Relaxed crystal structures

SrCo(AsO4)(OH) (P212121), relaxed in r2SCAN+U:
{"group": "P2_12_12_1", "cell": {"a": 6.053, "b": 7.618, "c": 9.223}, "sites": [["Sr", "4a", 0.0263, 0.1359, 0.1675], ["Co", "4a", 0.2431, 0.2582, 0.5063], ["H", "4a", 0.0101, 0.9946, 0.489], ["As", "4a", 0.0132, 0.6167, 0.6867], ["O", "4a", 0.0031, 0.104, 0.4344], ["O", "4a", 0.0089, 0.9408, 0.9285], ["O", "4a", 0.0674, 0.7875, 0.5751], ["O", "4a", 0.2293, 0.1414, 0.7224], ["O", "4a", 0.2377, 0.6052, 0.797]]}

Co2(AsO4)(OH) (Pnnm), relaxed in r2SCAN+U:
{"group": "Pnnm", "cell": {"a": 8.326, "b": 8.545, "c": 6.091}, "sites": [["As", "4g", 0.2516, 0.2464, 0.5], ["Co", "4e", 0, 0, 0.2457], ["Co", "4g", 0.1377, 0.373, 0], ["O", "4g", 0.0766, 0.1452, 0.5], ["O", "4g", 0.1073, 0.1294, 0], ["O", "4g", 0.3977, 0.1091, 0.5], ["O", "8h", 0.2709, 0.3635, 0.2771], ["H", "4g", 0.2157, 0.089, 0]]}

Sr2Co2O5 (Pm), relaxed in r2SCAN+U:
{"group": "Pm", "cell": {"a": 5.369, "b": 16.112, "c": 5.51, "beta": 90.06}, "sites": [["Sr", "2c", 0, 0.1385, 0], ["Sr", "2c", 0.0017, 0.3561, 0.9768], ["Sr", "2c", 0.4998, 0.1385, 0.4781], ["Sr", "2c", 0.5034, 0.357, 0.4993], ["Co", "1a", 0.4639, 0, 0.9261], ["Co", "1a", 0.964, 0, 0.5522], ["Co", "1b", 0.0506, 0.5, 0.4112], ["Co", "1b", 0.5421, 0.5, 0.0398], ["Co", "2c", 0.0017, 0.2427, 0.4885], ["Co", "2c", 0.5018, 0.2437, 0.9897], ["O", "1a", 0.1083, 0, 0.8716], ["O", "1a", 0.6086, 0, 0.6071], ["O", "1b", 0.3851, 0.5, 0.3582], ["O", "1b", 0.8968, 0.5, 0.1164], ["O", "2c", 0.0132, 0.107, 0.4537], ["O", "2c", 0.2501, 0.255, 0.2384], ["O", "2c", 0.2521, 0.2448, 0.7373], ["O", "2c", 0.4937, 0.3952, 0.9506], ["O", "2c", 0.5124, 0.1072, 0.0238], ["O", "2c", 0.7512, 0.2546, 0.2413], ["O", "2c", 0.7528, 0.2442, 0.739], ["O", "2c", 0.9851, 0.4003, 0.5355]]}

Sr2Co2O5 (Pmc21), relaxed in r2SCAN+U:
{"group": "Pmc2_1", "cell": {"a": 15.639, "b": 5.603, "c": 5.473}, "sites": [["Sr", "4c", 0.139, 0.7611, 0.4978], ["Sr", "4c", 0.3607, 0.738, 0.4974], ["Co", "4c", 0.2499, 0.7505, 0.0015], ["Co", "2a", 0, 0.69, 0.9675], ["Co", "2b", 0.5, 0.8111, 0.9657], ["O", "4c", 0.2565, 0.0162, 0.2619], ["O", "4c", 0.2432, 0.4879, 0.7355], ["O", "4c", 0.1091, 0.7936, 0.0132], ["O", "4c", 0.3909, 0.7078, 0.0119], ["O", "2a", 0, 0.6136, 0.6271], ["O", "2b", 0.5, 0.885, 0.6249]]}

Co2O(AsO4) (C2/c), relaxed in r2SCAN+U:
{"group": "C2/c", "cell": {"a": 7.585, "b": 8.014, "c": 7.041, "beta": 121.57}, "sites": [["Co", "4a", 0, 0, 0], ["Co", "4c", 0.25, 0.25, 0], ["As", "4e", 0, 0.3816, 0.25], ["O", "4e", 0, 0.8977, 0.25], ["O", "8f", 0.0153, 0.2605, 0.0654], ["O", "8f", 0.2975, 1.0163, 0.1388]]}

Co2O(AsO4) (C2/c), relaxed in r2SCAN+U:
{"group": "C2/c", "cell": {"a": 7.773, "b": 7.807, "c": 7.076, "beta": 119.93}, "sites": [["Co", "4a", 0, 0, 0], ["Co", "4c", 0.25, 0.25, 0], ["As", "4e", 0, 0.3848, 0.25], ["O", "4e", 0, 0.9146, 0.25], ["O", "8f", 0.0234, 0.2592, 0.0709], ["O", "8f", 0.3015, 0.016, 0.1396]]}

Co2(AsO4)(OH) (Cc), relaxed in r2SCAN+U:
{"group": "Cc", "cell": {"a": 7.742, "b": 7.794, "c": 7.923, "beta": 120.9}, "sites": [["Co", "4a", 0, -0.0112, 0], ["Co", "4a", 0.2143, 0.2399, -0.0685], ["As", "4a", -0.0169, 0.3708, 0.2055], ["O", "4a", 0.9559, 0.8607, 0.1935], ["O", "4a", 0.0435, 0.2403, 0.0728], ["O", "4a", 0.927, 0.7477, 0.8493], ["O", "4a", 0.2803, 0.991, 0.0521], ["O", "4a", 0.6811, -0.0038, 0.8374], ["H", "4a", 0.8479, 0.9099, 0.206]]}

Sr2Co2O5 (Pmc21), relaxed in HSE06:
{"group": "Pmc2_1", "cell": {"a": 15.578, "b": 5.61, "c": 5.473}, "sites": [["Sr", "4c", 0.1391, 0.7627, 0.498], ["Sr", "4c", 0.3607, 0.7365, 0.4978], ["Co", "4c", 0.2499, 0.7502, 0.0012], ["Co", "2a", 0, 0.6879, 0.9659], ["Co", "2b", 0.5, 0.813, 0.9641], ["O", "4c", 0.2566, 0.0181, 0.2635], ["O", "4c", 0.2431, 0.4859, 0.7345], ["O", "4c", 0.1084, 0.7948, 0.0128], ["O", "4c", 0.3916, 0.7063, 0.0112], ["O", "2a", 0, 0.6135, 0.6262], ["O", "2b", 0.5, 0.8855, 0.624]]}
